Relaxed crystal structures

SnAs2O6 (P-31m), relaxed in HSE06:
{"group": "P-31m", "cell": {"a": 4.865, "c": 5.444}, "sites": [["Sn", "1a", 0, 0, 0], ["As", "2d", "1/3", "2/3", 0.5], ["O", "6k", 0.3814, 0, 0.3118]]}

Ge2TeO6 (P-31m), relaxed in HSE06:
{"group": "P-31m", "cell": {"a": 4.935, "c": 4.635}, "sites": [["Te", "1a", 0, 0, 0], ["Ge", "2d", "1/3", "2/3", 0.5], ["O", "6k", 0.361, 0, 0.2782]]}

Ge2PoO6 (P-31m), relaxed in HSE06:
{"group": "P-31m", "cell": {"a": 4.958, "c": 4.755}, "sites": [["Po", "1a", 0, 0, 0], ["Ge", "2d", "1/3", "2/3", 0.5], ["O", "6k", 0.3664, 0, 0.2827]]}

Ti2PoO6 (P-31m), relaxed in HSE06:
{"group": "P-31m", "cell": {"a": 5.092, "c": 4.725}, "sites": [["Po", "1a", 0, 0, 0], ["Ti", "2d", "1/3", "2/3", 0.5], ["O", "6k", 0.359, 0, 0.2766]]}

Zr2PoO6 (P-31m), relaxed in r2SCAN:
{"group": "P-31m", "cell": {"a": 5.489, "c": 4.677}, "sites": [["Po", "1a", 0, 0, 0], ["Zr", "2d", "1/3", "2/3", 0.5], ["O", "6k", 0.346, 0, 0.2666]]}

PbNb2O6 (P-31m), relaxed in HSE06:
{"group": "P-31m", "cell": {"a": 5.307, "c": 5.355}, "sites": [["Pb", "1a", 0, 0, 0], ["Nb", "2d", "1/3", "2/3", 0.5], ["O", "6k", 0.3842, 0, 0.2964]]}

SnTa2O6 (P-31m), relaxed in HSE06:
{"group": "P-31m", "cell": {"a": 5.311, "c": 5.24}, "sites": [["Sn", "1a", 0, 0, 0], ["Ta", "2d", "1/3", "2/3", 0.5], ["O", "6k", 0.3798, 0, 0.2925]]}
